Relaxed crystal structures

AgNbO3 (R-3c), relaxed in r2SCAN:
{"group": "R-3c", "cell": {"a": 5.517, "c": 13.798}, "sites": [["Ag", "6a", 0, 0, 0.25], ["Nb", "6b", 0, 0, 0], ["O", "18e", 0.4386, 0, 0.25]]}

LiNbO3 (R3c), relaxed in PBE0:
{"group": "R3c", "cell": {"a": 5.132, "c": 13.843}, "sites": [["Li", "6a", 0, 0, 0.2802], ["Nb", "6a", 0, 0, -0.0012], ["O", "18b", 0.0476, 0.3427, 0.0617]]}

AgNbO3 (R-3), relaxed in PBE0:
{"group": "R-3", "cell": {"a": 5.35, "c": 16.544}, "sites": [["Ag", "6c", 0, 0, 0.3601], ["Nb", "6c", 0, 0, 0.1513], ["O", "18f", 0.3243, 0.0556, 0.2337]]}

AgNbO3 (Ima2), relaxed in r2SCAN:
{"group": "Ima2", "cell": {"a": 7.738, "b": 5.567, "c": 5.692}, "sites": [["Ag", "4b", 0.25, 0.5028, 0.03], ["Nb", "4a", 0, 0, 0.0453], ["O", "4b", 0.25, 0.0754, 0.0044], ["O", "8c", -0.0393, 0.2489, 0.2608]]}
